Relaxed structures: Ni(111) on HfO2(100) (polar orthorhombic hafnia structure)

The metal film is strained to fit the substrate, and the learned potential PET-MAD placed it. DFT then relaxed the substrate's upper half and the film's two nearest planes, with the rest of the film rigid.

The substrate's slab alone (24 Hf and 48 O atoms), relaxed in r2SCAN+rVV10:
72
Lattice="5.0179 5.0449 0 -10.0359 5.0449 0 0 0 28.6811" pbc="T T F"
O 0.029 1.264 5.5
O -4.989 6.309 5.5
O 0.029 6.309 5.5
O -7.564 3.974 5.725
O -2.546 3.974 5.725
O 2.472 3.974 5.725
Hf -3.812 2.541 6.446
Hf 1.206 2.541 6.446
Hf -3.812 7.586 6.446
Hf -6.225 5.145 6.627
Hf -1.207 5.145 6.627
Hf 3.811 5.145 6.627
O -2.273 1.667 7.285
O -7.291 6.712 7.285
O -2.273 6.712 7.285
O -4.897 3.818 7.59
O 0.121 3.818 7.59
O -4.897 8.863 7.59
O 0.131 1.307 8.073
O -4.887 6.352 8.073
O 0.131 6.352 8.073
O -7.247 4.288 8.456
O -2.229 4.288 8.456
O 2.789 4.288 8.456
Hf -1.204 2.564 9.026
Hf -6.222 7.609 9.026
Hf -1.204 7.609 9.026
Hf -8.882 5.08 9.335
Hf -3.864 5.08 9.335
Hf 1.154 5.08 9.335
O -2.871 1.829 9.875
O -7.889 6.874 9.875
O -2.871 6.874 9.875
O -5.222 3.781 10.414
O -0.204 3.781 10.414
O -5.222 8.826 10.414
O -0.204 1.258 10.576
O -5.222 6.303 10.576
O -0.204 6.303 10.576
O -7.874 4.322 11.085
O -2.856 4.322 11.085
O 2.162 4.322 11.085
Hf -3.862 2.553 11.652
Hf 1.156 2.553 11.652
Hf -3.862 7.598 11.652
Hf -6.224 5.077 11.956
Hf -1.206 5.077 11.956
Hf 3.812 5.077 11.956
O -2.235 1.749 12.531
O -7.253 6.794 12.531
O -2.235 6.794 12.531
O -4.885 3.827 12.91
O 0.133 3.827 12.91
O -4.885 8.872 12.91
O 0.118 1.291 13.398
O -4.899 6.336 13.398
O 0.119 6.336 13.398
O -7.295 4.177 13.69
O -2.277 4.177 13.69
O 2.741 4.177 13.69
Hf -1.208 2.615 14.357
Hf -6.226 7.66 14.357
Hf -1.208 7.66 14.357
Hf -8.83 5.057 14.536
Hf -3.812 5.057 14.536
Hf 1.206 5.057 14.536
O -2.543 1.442 15.259
O -7.561 6.487 15.259
O -2.543 6.487 15.259
O -4.991 3.782 15.482
O 0.027 3.782 15.482
O -4.991 8.827 15.482

The strained film alone (60 Ni atoms), relaxed in r2SCAN+rVV10:
60
Lattice="5.0179 5.0449 0 -10.0359 5.0449 0 0 0 28.6811" pbc="T T F"
Ni 0.949 1.639 17.757
Ni -1.392 2.312 17.757
Ni -3.734 2.984 17.757
Ni 2.622 3.321 17.757
Ni -6.076 3.657 17.757
Ni 0.28 3.993 17.757
Ni -8.418 4.33 17.757
Ni -2.062 4.666 17.757
Ni 4.294 5.002 17.757
Ni -4.403 5.339 17.757
Ni 1.953 5.675 17.757
Ni -6.745 6.011 17.757
Ni -0.389 6.348 17.757
Ni -2.731 7.02 17.757
Ni -5.072 7.693 17.757
Ni -0.409 1.321 19.757
Ni -2.75 1.993 19.757
Ni -5.092 2.666 19.757
Ni 1.264 3.002 19.757
Ni -1.078 3.675 19.757
Ni -3.419 4.348 19.757
Ni 2.937 4.684 19.757
Ni -5.761 5.02 19.757
Ni 0.595 5.357 19.757
Ni -8.103 5.693 19.757
Ni -1.747 6.029 19.757
Ni -4.088 6.702 19.757
Ni -6.43 7.374 19.757
Ni -2.416 8.383 19.757
Ni -4.758 9.056 19.757
Ni -1.766 1.004 21.768
Ni -0.093 2.686 21.768
Ni -2.435 3.359 21.768
Ni -4.777 4.031 21.768
Ni 1.579 4.367 21.768
Ni -7.119 4.704 21.768
Ni -0.763 5.04 21.768
Ni -9.46 5.376 21.768
Ni -3.104 5.713 21.768
Ni -5.446 6.385 21.768
Ni 0.91 6.722 21.768
Ni -7.788 7.058 21.768
Ni -1.432 7.394 21.768
Ni -3.773 8.067 21.768
Ni -6.115 8.74 21.768
Ni 0.91 1.677 23.769
Ni -1.432 2.35 23.769
Ni -3.773 3.022 23.769
Ni 2.583 3.359 23.769
Ni -6.115 3.695 23.769
Ni 0.241 4.031 23.769
Ni -8.457 4.368 23.769
Ni -2.101 4.704 23.769
Ni 4.255 5.04 23.769
Ni -4.442 5.376 23.769
Ni 1.914 5.713 23.769
Ni -6.784 6.049 23.769
Ni -0.428 6.385 23.769
Ni -2.77 7.058 23.769
Ni -5.111 7.731 23.769
